Relaxed surfaces of FeCoSi2 (P21)

Miller indices refer to the conventional cell with roughly a = 4.4 Å, b = 4.4 Å, c = 4.4 Å, beta = 90.1°. A slab's termination, or an adsorbate's site, needn't be the most stable one. Unless it was free, the lattice is the bulk crystal's, which may come from another functional.

A (100) slab (4 Co, 4 Fe and 8 Si atoms, net moment 7.6 μB), relaxed in r2SCAN:
16
Lattice="4.4046 0 0 0 4.4086 0 0 0 21.7432" pbc="T T F"
Si 0.697 0.482 7.101
Co 1.584 2.685 7.211
Si 3.779 2.626 7.766
Fe 2.829 0.456 8.037
Si 1.476 1.769 9.346
Fe 0.578 3.924 9.283
Co 3.749 1.712 10.247
Si 2.873 3.959 10.21
Si 0.67 0.398 11.533
Co 1.547 2.646 11.496
Si 3.678 2.589 12.397
Fe 2.78 0.434 12.46
Fe 0.627 3.901 13.706
Si 1.576 1.732 13.977
Co 3.787 1.673 14.532
Si 2.9 3.875 14.643

A (100) slab with H added as an adsorbate (8 Co, 8 Fe, 1 H and 16 Si atoms, net moment 15.8 μB), relaxed in r2SCAN with the first 16 atoms held:
33
Lattice="4.4046 4.4086 0 -4.4046 4.4086 0 0 0 21.7432" pbc="T T F"
Si -3.707 4.891 5.851
Si 0.697 4.891 5.851
Co 1.584 2.685 5.961
Co 1.584 7.094 5.961
Si -0.626 2.626 6.516
Si -0.626 7.035 6.516
Fe -1.575 4.865 6.787
Fe 2.829 4.865 6.787
Fe -3.827 3.924 8.033
Fe 0.578 3.924 8.033
Si 1.476 1.769 8.096
Si 1.476 6.178 8.096
Co -0.655 1.712 8.997
Si -1.532 3.959 8.96
Si 2.873 3.959 8.96
Co -0.655 6.12 8.997
Co 1.542 7.057 10.242
Co 1.546 2.647 10.253
Si -3.734 4.813 10.281
Si 0.669 4.798 10.291
Si -0.723 6.996 11.13
Si -0.728 2.588 11.156
Fe -1.621 4.848 11.209
Fe 2.783 4.845 11.228
Fe -3.784 3.902 12.443
Fe 0.621 3.891 12.489
Si 1.541 6.179 12.633
Si 1.557 1.716 12.727
Co -0.628 6.103 13.298
Co -0.648 1.699 13.366
Si -1.52 3.923 13.413
Si 2.892 3.889 13.384
H 3.05 5.098 14.512

A (100) slab with H added as an adsorbate (8 Co, 8 Fe, 1 H and 16 Si atoms, net moment 14.5 μB), relaxed in r2SCAN with the first 16 atoms held:
33
Lattice="4.4046 4.4086 0 -4.4046 4.4086 0 0 0 21.7432" pbc="T T F"
Si -3.707 4.891 5.851
Si 0.697 4.891 5.851
Co 1.584 2.685 5.961
Co 1.584 7.094 5.961
Si -0.626 2.626 6.516
Si -0.626 7.035 6.516
Fe -1.575 4.865 6.787
Fe 2.829 4.865 6.787
Fe -3.827 3.924 8.033
Fe 0.578 3.924 8.033
Si 1.476 1.769 8.096
Si 1.476 6.178 8.096
Co -0.655 1.712 8.997
Si -1.532 3.959 8.96
Si 2.873 3.959 8.96
Co -0.655 6.12 8.997
Co 1.546 2.652 10.24
Co 1.547 7.056 10.24
Si -3.741 4.81 10.291
Si 0.671 4.809 10.279
Si -0.726 2.577 11.153
Fe -1.638 4.843 11.222
Fe 2.78 4.836 11.206
Si -0.741 6.992 11.158
Fe -3.75 3.867 12.448
Fe 0.653 3.888 12.443
Si 1.59 6.113 12.743
Si 1.57 1.696 12.836
Co -0.603 1.644 13.302
Co -0.619 6.068 13.301
Si -1.458 3.845 13.396
Si 2.936 3.909 13.388
H -0.056 1.785 14.672
